Relaxed structures from a DFT study of Sn on Ge's site at the 30° Shockley partial in Ge (Fd-3m)

They can include metastable forms and reference structures, such as a clean host or a free molecule. Learned potentials proposed many of the starting structures, and made any amorphous part.

The defect in the dipole's cell (Ge575Sn), relaxed in r2SCAN:
576
Lattice="21.4749 -19.7064 0.976 20.3655 19.7064 -0.8394 0 0 16.0607" pbc="T T T"
Ge 12.517 9.415 -0.337
Ge 28.771 10.253 -0.282
Ge 17.225 6.144 -0.163
Ge 26.493 6.964 -0.192
Ge 26.472 9.413 -0.2
Ge 14.855 10.232 -0.214
Ge 14.885 12.702 -0.188
Ge 21.941 2.86 -0.055
Ge 17.279 3.685 -0.095
Ge 24.243 3.686 -0.083
Ge 24.187 6.14 -0.138
Ge 19.546 6.958 -0.135
Ge 19.526 9.417 -0.149
Ge 21.846 10.234 -0.146
Ge 21.854 12.692 -0.114
Ge 17.224 13.517 -0.122
Ge 24.17 13.513 -0.143
Ge 24.208 15.97 -0.075
Ge 17.288 15.979 -0.042
Ge 19.627 16.807 -0.019
Ge 19.744 -0.417 0.084
Ge 15.199 0.402 0.071
Ge 22.042 0.404 0.061
Ge 12.935 -0.431 0.152
Ge 12.97 -2.902 0.285
Ge 26.886 -2.861 0.264
Ge 29.313 -6.979 0.425
Sn 31.679 -3.577 0.434
Ge 10.748 -6.303 0.459
Ge 31.665 -6.212 0.53
Ge 10.741 -3.897 0.458
Ge 8.411 -7.023 0.583
Ge 6.144 -2.896 0.702
Ge 34.17 -2.792 0.905
Ge 6.204 -0.411 0.878
Ge 3.948 0.427 0.977
Ge 41.297 -0.426 1.112
Ge 39.013 0.418 1.174
Ge 4.233 2.885 1.203
Ge 6.602 3.685 1.282
Ge 34.298 -0.354 1.362
Ge 6.647 6.151 1.368
Ge 34.565 3.768 1.497
Ge 34.585 6.207 1.539
Ge 8.997 6.934 1.58
Ge 32.26 2.995 1.718
Ge 13.714 6.132 1.747
Ge 29.958 7.011 1.67
Ge 29.944 9.45 1.694
Ge 11.354 10.246 1.652
Ge 9.6 -0.655 1.793
Ge 11.435 2.808 1.752
Ge 13.755 3.667 1.831
Ge 27.665 6.158 1.803
Ge 16.041 6.957 1.828
Ge 16.031 9.421 1.809
Ge 25.314 10.228 1.818
Ge 25.314 12.677 1.844
Ge 18.458 2.861 1.937
Ge 25.416 2.868 1.924
Ge 20.77 3.68 1.94
Ge 27.708 3.705 1.858
Ge 20.713 6.137 1.882
Ge 23.025 6.956 1.871
Ge 23.002 9.41 1.858
Ge 18.36 10.236 1.856
Ge 18.378 12.698 1.889
Ge 20.704 13.517 1.904
Ge 30.077 -0.37 2.035
Ge 25.549 0.412 2.016
Ge 20.758 15.976 1.981
Ge 23.08 16.806 1.958
Ge 16.286 -0.422 2.132
Ge 23.25 -0.417 2.058
Ge 11.749 0.381 2.132
Ge 18.585 0.407 2.089
Ge 18.766 -16.815 2.194
Ge 21.089 -15.986 2.172
Ge 21.139 -13.527 2.247
Ge 21.065 -3.69 2.206
Ge 16.42 -2.877 2.223
Ge 23.376 -2.871 2.211
Ge 16.527 -12.687 2.306
Ge 23.465 -12.709 2.263
Ge 16.526 -10.237 2.331
Ge 23.48 -10.247 2.295
Ge 18.837 -9.419 2.291
Ge 25.809 -9.434 2.343
Ge 18.813 -6.965 2.278
Ge 25.798 -6.969 2.322
Ge 14.173 -6.166 2.345
Ge 21.125 -6.147 2.266
Ge 14.128 -3.712 2.29
Ge 28.056 -3.679 2.334
Ge 28.127 -6.148 2.405
Ge 9.582 -3.012 2.432
Ge 32.246 0.636 2.36
Ge 30.492 -10.287 2.512
Ge 11.896 -9.46 2.455
Ge 11.882 -7.022 2.479
Ge 30.345 -2.782 2.491
Ge 32.851 -6.982 2.587
Ge 7.256 -6.218 2.611
Ge 7.278 -3.78 2.655
Ge 35.197 -6.17 2.785
Ge 7.579 0.373 2.801
Ge 35.278 -3.702 2.898
Ge 37.634 -2.896 2.965
Ge 2.833 -0.427 2.978
Ge 0.549 0.416 3.04
Ge 37.903 -0.434 3.181
Ge 35.654 0.42 3.288
Ge 7.801 2.821 3.271
Ge 35.705 2.899 3.455
Ge 10.177 6.076 3.625
Ge 33.43 7.013 3.566
Ge 10.173 3.58 3.686
Ge 31.099 3.886 3.69
Ge 31.093 6.293 3.69
Ge 12.514 6.927 3.73
Ge 12.521 9.408 3.687
Ge 28.789 10.237 3.732
Ge 26.504 6.97 3.82
Ge 26.478 9.42 3.814
Ge 14.855 10.237 3.805
Ge 14.876 12.71 3.835
Ge 14.95 2.851 3.883
Ge 28.862 2.909 3.87
Ge 17.271 3.678 3.922
Ge 24.251 3.685 3.93
Ge 17.218 6.138 3.854
Ge 24.199 6.14 3.875
Ge 19.541 6.955 3.881
Ge 19.526 9.415 3.865
Ge 21.846 10.235 3.869
Ge 21.861 12.694 3.899
Ge 17.218 13.517 3.902
Ge 24.18 13.515 3.87
Ge 24.229 15.973 3.935
Ge 28.895 0.446 4.007
Ge 21.949 2.862 3.958
Ge 17.286 15.978 3.993
Ge 19.619 16.808 4.008
Ge 19.793 -0.414 4.086
Ge 26.636 -0.41 4.078
Ge 15.073 0.399 4.12
Ge 22.09 0.408 4.063
Ge 22.221 -16.817 4.172
Ge 17.642 -15.974 4.228
Ge 24.561 -15.988 4.195
Ge 17.593 -3.697 4.23
Ge 19.894 -2.87 4.202
Ge 12.766 -0.457 4.23
Ge 17.674 -13.519 4.294
Ge 24.62 -13.526 4.274
Ge 19.989 -12.7 4.265
Ge 26.96 -12.716 4.341
Ge 19.994 -10.242 4.296
Ge 15.368 -9.422 4.349
Ge 22.313 -9.426 4.299
Ge 15.345 -6.973 4.34
Ge 22.291 -6.968 4.284
Ge 17.651 -6.15 4.286
Ge 24.612 -6.154 4.313
Ge 24.543 -3.695 4.25
Ge 12.971 -2.905 4.307
Ge 26.851 -2.862 4.294
Ge 13.069 -10.264 4.431
Ge 26.986 -10.246 4.365
Ge 29.333 -6.95 4.44
Ge 29.326 -9.435 4.488
Ge 10.7 -6.174 4.483
Ge 31.672 -6.096 4.537
Ge 10.684 -3.711 4.49
Ge 31.683 -3.597 4.497
Ge 8.407 -7.023 4.6
Ge 6.187 -2.926 4.708
Ge 6.402 -0.459 4.824
Ge 34.081 -2.851 4.881
Ge 4.1 0.407 4.941
Ge 32.313 0.637 4.925
Ge 41.234 -0.426 5.176
Ge 4.256 2.877 5.206
Ge 34.454 -0.417 5.258
Ge 38.95 0.416 5.251
Ge 6.617 3.678 5.277
Ge 6.658 6.149 5.372
Ge 34.586 3.781 5.481
Ge 34.592 6.217 5.549
Ge 32.291 2.991 5.597
Ge 9.004 6.937 5.59
Ge 29.952 7.018 5.737
Ge 29.943 9.454 5.736
Ge 11.348 10.268 5.657
Ge 11.404 2.79 5.783
Ge 13.704 6.117 5.769
Ge 27.657 6.167 5.828
Ge 16.035 6.948 5.845
Ge 16.029 9.414 5.823
Ge 25.312 10.226 5.833
Ge 30.263 -0.363 5.922
Ge 18.462 2.862 5.948
Ge 25.409 2.871 5.949
Ge 13.739 3.647 5.853
Ge 27.698 3.717 5.872
Ge 20.715 6.138 5.894
Ge 23.027 6.955 5.881
Ge 23.002 9.409 5.871
Ge 18.36 10.23 5.871
Ge 18.383 12.691 5.902
Ge 25.309 12.674 5.865
Ge 20.709 13.515 5.916
Ge 20.772 3.682 5.952
Ge 20.77 15.974 5.991
Ge 23.093 16.808 5.966
Ge 16.324 -0.424 6.096
Ge 23.22 -0.417 6.107
Ge 18.612 0.408 6.07
Ge 25.509 0.415 6.081
Ge 18.757 -16.815 6.22
Ge 21.082 -15.983 6.196
Ge 21.056 -3.691 6.227
Ge 16.424 -2.879 6.229
Ge 23.363 -2.871 6.234
Ge 21.135 -13.524 6.267
Ge 16.533 -12.682 6.315
Ge 23.461 -12.702 6.282
Ge 16.527 -10.233 6.346
Ge 23.482 -10.24 6.311
Ge 18.838 -9.418 6.309
Ge 18.81 -6.965 6.298
Ge 25.805 -6.959 6.336
Ge 21.122 -6.147 6.285
Ge 14.133 -3.716 6.31
Ge 28.098 -3.66 6.328
Ge 11.574 0.354 6.255
Ge 11.897 -9.464 6.442
Ge 25.813 -9.425 6.36
Ge 11.887 -7.028 6.441
Ge 14.178 -6.169 6.353
Ge 28.137 -6.133 6.414
Ge 30.434 -2.8 6.41
Ge 30.495 -10.282 6.525
Ge 32.839 -6.95 6.592
Ge 7.249 -6.224 6.632
Ge 9.551 -3 6.581
Ge 7.257 -3.788 6.703
Ge 35.184 -6.158 6.811
Ge 35.227 -3.687 6.91
Ge 2.903 -0.424 6.936
Ge 7.393 0.412 6.926
Ge 37.59 -2.886 6.977
Ge 0.618 0.417 7.011
Ge 37.746 -0.416 7.242
Ge 9.53 -0.649 7.257
Ge 7.766 2.845 7.304
Ge 35.444 0.45 7.361
Ge 35.657 2.917 7.475
Ge 10.168 6.083 7.643
Ge 33.432 7.014 7.58
Ge 10.155 3.589 7.707
Ge 31.155 3.703 7.687
Ge 31.139 6.165 7.695
Ge 12.507 6.936 7.742
Ge 12.516 9.421 7.693
Ge 28.771 10.255 7.748
Ge 26.489 6.971 7.838
Ge 26.47 9.418 7.831
Ge 14.855 10.235 7.816
Ge 14.881 12.706 7.843
Ge 29.07 0.451 7.945
Ge 14.967 2.847 7.894
Ge 28.865 2.899 7.87
Ge 17.279 3.685 7.935
Ge 24.24 3.689 7.947
Ge 17.226 6.143 7.868
Ge 24.186 6.142 7.892
Ge 19.547 6.957 7.895
Ge 19.528 9.415 7.882
Ge 21.848 10.233 7.885
Ge 21.856 12.691 7.917
Ge 17.222 13.517 7.908
Ge 24.171 13.513 7.888
Ge 21.938 2.861 7.975
Ge 17.283 15.978 7.989
Ge 24.213 15.97 7.955
Ge 19.624 16.808 8.011
Ge 19.741 -0.417 8.114
Ge 26.762 -0.409 8.056
Ge 15.2 0.4 8.101
Ge 22.038 0.406 8.09
Ge 22.238 -16.816 8.181
Ge 17.616 -15.982 8.247
Ge 24.575 -15.989 8.2
Ge 17.58 -3.695 8.248
Ge 19.879 -2.872 8.22
Ge 12.935 -0.432 8.182
Ge 17.662 -13.523 8.311
Ge 24.628 -13.527 8.282
Ge 19.981 -12.703 8.283
Ge 26.968 -12.722 8.35
Ge 19.994 -10.244 8.311
Ge 22.314 -9.425 8.315
Ge 22.297 -6.965 8.298
Ge 17.638 -6.15 8.304
Ge 24.619 -6.148 8.326
Ge 24.561 -3.688 8.255
Ge 12.97 -2.902 8.315
Ge 26.884 -2.862 8.294
Ge 13.05 -10.246 8.447
Ge 26.988 -10.25 8.378
Ge 15.361 -9.428 8.365
Ge 15.333 -6.978 8.359
Ge 29.326 -9.433 8.502
Ge 29.329 -6.947 8.454
Ge 10.748 -6.303 8.489
Ge 10.742 -3.897 8.488
Ge 31.668 -3.593 8.49
Ge 8.411 -7.022 8.614
Ge 31.665 -6.091 8.557
Ge 6.147 -2.896 8.732
Ge 34.04 -2.833 8.915
Ge 6.206 -0.41 8.908
Ge 3.95 0.428 9.007
Ge 41.296 -0.425 9.143
Ge 39.011 0.417 9.206
Ge 4.235 2.887 9.233
Ge 6.604 3.687 9.312
Ge 34.263 -0.384 9.382
Ge 6.649 6.154 9.398
Ge 34.563 3.77 9.526
Ge 34.584 6.208 9.569
Ge 8.998 6.939 9.609
Ge 32.257 3.003 9.745
Ge 29.956 7.013 9.699
Ge 29.943 9.451 9.724
Ge 11.349 10.267 9.671
Ge 9.601 -0.655 9.823
Ge 11.435 2.807 9.782
Ge 13.716 6.128 9.773
Ge 27.663 6.164 9.831
Ge 16.031 9.422 9.838
Ge 25.314 10.229 9.85
Ge 13.757 3.664 9.859
Ge 27.703 3.712 9.882
Ge 20.713 6.137 9.913
Ge 16.042 6.957 9.858
Ge 23.025 6.956 9.902
Ge 23.003 9.41 9.889
Ge 18.361 10.236 9.885
Ge 18.378 12.697 9.918
Ge 25.315 12.678 9.876
Ge 20.704 13.517 9.933
Ge 30.088 -0.388 10.041
Ge 25.544 0.413 10.041
Ge 18.457 2.861 9.968
Ge 25.413 2.869 9.952
Ge 20.769 3.681 9.972
Ge 20.763 15.976 10.006
Ge 23.083 16.806 9.985
Ge 23.246 -0.416 10.085
Ge 18.584 0.407 10.12
Ge 18.766 -16.816 10.224
Ge 21.089 -15.986 10.203
Ge 21.059 -3.691 10.234
Ge 23.368 -2.871 10.236
Ge 16.286 -0.422 10.163
Ge 11.75 0.381 10.162
Ge 21.139 -13.527 10.277
Ge 16.526 -12.687 10.336
Ge 23.466 -12.708 10.293
Ge 23.481 -10.247 10.325
Ge 18.836 -9.42 10.321
Ge 18.812 -6.966 10.308
Ge 21.124 -6.147 10.296
Ge 14.127 -3.712 10.321
Ge 28.08 -3.679 10.344
Ge 16.419 -2.878 10.255
Ge 16.525 -10.237 10.362
Ge 25.81 -9.432 10.373
Ge 25.797 -6.968 10.351
Ge 14.173 -6.166 10.376
Ge 28.126 -6.145 10.432
Ge 30.403 -2.819 10.408
Ge 32.239 0.647 10.383
Ge 30.494 -10.281 10.54
Ge 11.896 -9.459 10.486
Ge 11.882 -7.021 10.509
Ge 9.584 -3.012 10.463
Ge 32.843 -6.951 10.604
Ge 7.257 -6.218 10.642
Ge 7.28 -3.779 10.686
Ge 35.192 -6.164 10.816
Ge 7.58 0.373 10.832
Ge 35.238 -3.696 10.908
Ge 37.61 -2.895 10.981
Ge 2.834 -0.427 11.007
Ge 0.55 0.417 11.069
Ge 37.893 -0.436 11.207
Ge 35.635 0.4 11.308
Ge 7.802 2.821 11.301
Ge 35.698 2.886 11.48
Ge 33.429 7.014 11.596
Ge 10.173 3.58 11.715
Ge 31.097 3.889 11.719
Ge 10.177 6.076 11.653
Ge 31.091 6.295 11.719
Ge 12.522 9.405 11.7
Ge 12.515 6.925 11.751
Ge 26.478 9.42 11.846
Ge 14.854 10.239 11.833
Ge 28.789 10.236 11.763
Ge 14.95 2.851 11.913
Ge 28.861 2.908 11.884
Ge 17.218 6.138 11.884
Ge 24.199 6.14 11.906
Ge 19.541 6.956 11.912
Ge 26.504 6.969 11.851
Ge 19.525 9.415 11.896
Ge 21.846 10.235 11.9
Ge 14.875 12.713 11.864
Ge 21.861 12.694 11.929
Ge 17.217 13.517 11.929
Ge 24.18 13.515 11.9
Ge 28.887 0.444 12.004
Ge 21.949 2.862 11.989
Ge 17.271 3.678 11.953
Ge 24.251 3.685 11.96
Ge 17.287 15.979 12.004
Ge 24.229 15.973 11.965
Ge 19.62 16.808 12.027
Ge 19.793 -0.414 12.117
Ge 26.63 -0.41 12.101
Ge 22.09 0.408 12.093
Ge 22.221 -16.817 12.202
Ge 24.561 -15.988 12.225
Ge 19.894 -2.87 12.233
Ge 15.074 0.399 12.151
Ge 17.635 -15.98 12.256
Ge 17.671 -13.523 12.323
Ge 24.62 -13.527 12.304
Ge 19.987 -12.703 12.295
Ge 19.993 -10.244 12.325
Ge 22.312 -9.428 12.329
Ge 22.29 -6.969 12.314
Ge 17.651 -6.15 12.317
Ge 24.611 -6.155 12.341
Ge 17.593 -3.697 12.262
Ge 24.542 -3.697 12.264
Ge 12.971 -2.905 12.338
Ge 26.849 -2.862 12.298
Ge 12.767 -0.457 12.261
Ge 26.96 -12.716 12.371
Ge 26.986 -10.246 12.395
Ge 15.367 -9.422 12.379
Ge 15.345 -6.972 12.371
Ge 13.068 -10.263 12.461
Ge 29.326 -9.435 12.518
Ge 29.333 -6.951 12.466
Ge 10.7 -6.174 12.514
Ge 10.684 -3.711 12.521
Ge 31.68 -3.598 12.471
Ge 8.407 -7.023 12.631
Ge 31.671 -6.096 12.571
Ge 6.187 -2.926 12.738
Ge 34.073 -2.854 12.917
Ge 6.402 -0.46 12.854
Ge 32.307 0.643 12.948
Ge 4.1 0.406 12.971
Ge 41.231 -0.427 13.202
Ge 4.255 2.875 13.236
Ge 34.442 -0.419 13.29
Ge 38.946 0.416 13.276
Ge 6.617 3.676 13.306
Ge 6.657 6.145 13.402
Ge 34.585 3.782 13.506
Ge 32.29 2.993 13.626
Ge 34.592 6.217 13.577
Ge 9.003 6.934 13.618
Ge 11.356 10.246 13.674
Ge 11.404 2.79 13.812
Ge 13.703 6.119 13.796
Ge 29.953 7.017 13.768
Ge 29.943 9.453 13.768
Ge 30.237 -0.329 13.924
Ge 13.738 3.649 13.881
Ge 27.703 3.707 13.898
Ge 20.715 6.138 13.925
Ge 27.66 6.16 13.857
Ge 16.034 6.949 13.874
Ge 23.027 6.955 13.912
Ge 16.028 9.415 13.851
Ge 23.001 9.409 13.902
Ge 18.359 10.231 13.9
Ge 25.312 10.225 13.864
Ge 18.382 12.693 13.93
Ge 25.308 12.674 13.896
Ge 20.709 13.516 13.945
Ge 18.463 2.862 13.979
Ge 25.411 2.869 13.978
Ge 20.773 3.682 13.984
Ge 20.766 15.975 14.017
Ge 23.09 16.807 13.994
Ge 16.324 -0.423 14.128
Ge 23.222 -0.418 14.136
Ge 18.613 0.408 14.102
Ge 25.511 0.414 14.109
Ge 18.756 -16.816 14.247
Ge 21.081 -15.985 14.225
Ge 21.134 -13.525 14.296
Ge 16.532 -12.682 14.345
Ge 23.46 -12.704 14.312
Ge 23.48 -10.242 14.341
Ge 18.838 -9.418 14.339
Ge 18.811 -6.965 14.328
Ge 21.123 -6.148 14.315
Ge 14.134 -3.715 14.342
Ge 21.062 -3.691 14.255
Ge 28.064 -3.663 14.334
Ge 16.425 -2.878 14.26
Ge 23.372 -2.873 14.259
Ge 30.362 -2.757 14.316
Ge 11.574 0.355 14.285
Ge 16.527 -10.234 14.376
Ge 25.811 -9.428 14.39
Ge 25.804 -6.962 14.366
Ge 14.178 -6.169 14.384
Ge 28.137 -6.137 14.441
Ge 11.897 -9.464 14.473
Ge 11.887 -7.028 14.472
Ge 30.495 -10.287 14.554
Ge 32.848 -6.983 14.61
Ge 9.55 -3.001 14.612
Ge 7.248 -6.224 14.663
Ge 7.255 -3.788 14.734
Ge 35.185 -6.159 14.844
Ge 35.263 -3.684 14.932
Ge 37.615 -2.886 14.993
Ge 2.901 -0.425 14.965
Ge 0.615 0.415 15.039
Ge 7.392 0.411 14.956
Ge 9.529 -0.649 15.287
Ge 37.748 -0.416 15.269
Ge 7.765 2.844 15.335
Ge 35.449 0.461 15.384
Ge 35.659 2.925 15.5
Ge 33.433 7.012 15.61
Ge 10.154 3.588 15.737
Ge 31.157 3.699 15.721
Ge 10.167 6.082 15.673
Ge 31.14 6.162 15.727
Ge 12.507 6.933 15.772
Ge 14.965 2.851 15.925
Ge 28.867 2.895 15.902
Ge 29.068 0.447 15.979
Ge 26.76 -0.409 16.087
Ge 22.235 -16.819 16.21
Ge 24.572 -15.994 16.229
Ge 19.886 -2.872 16.25
Ge 17.619 -15.979 16.276
Ge 17.663 -13.521 16.341
Ge 24.623 -13.534 16.312
Ge 19.982 -12.702 16.313
Ge 19.995 -10.244 16.341
Ge 22.315 -9.425 16.346
Ge 22.298 -6.965 16.329
Ge 17.639 -6.15 16.334
Ge 17.584 -3.694 16.278
Ge 24.564 -3.688 16.286
Ge 26.962 -12.733 16.38
Ge 26.978 -10.265 16.408
Ge 15.361 -9.429 16.395
Ge 15.334 -6.978 16.389
Ge 24.621 -6.149 16.356
Ge 13.051 -10.247 16.478
Ge 29.312 -9.456 16.532
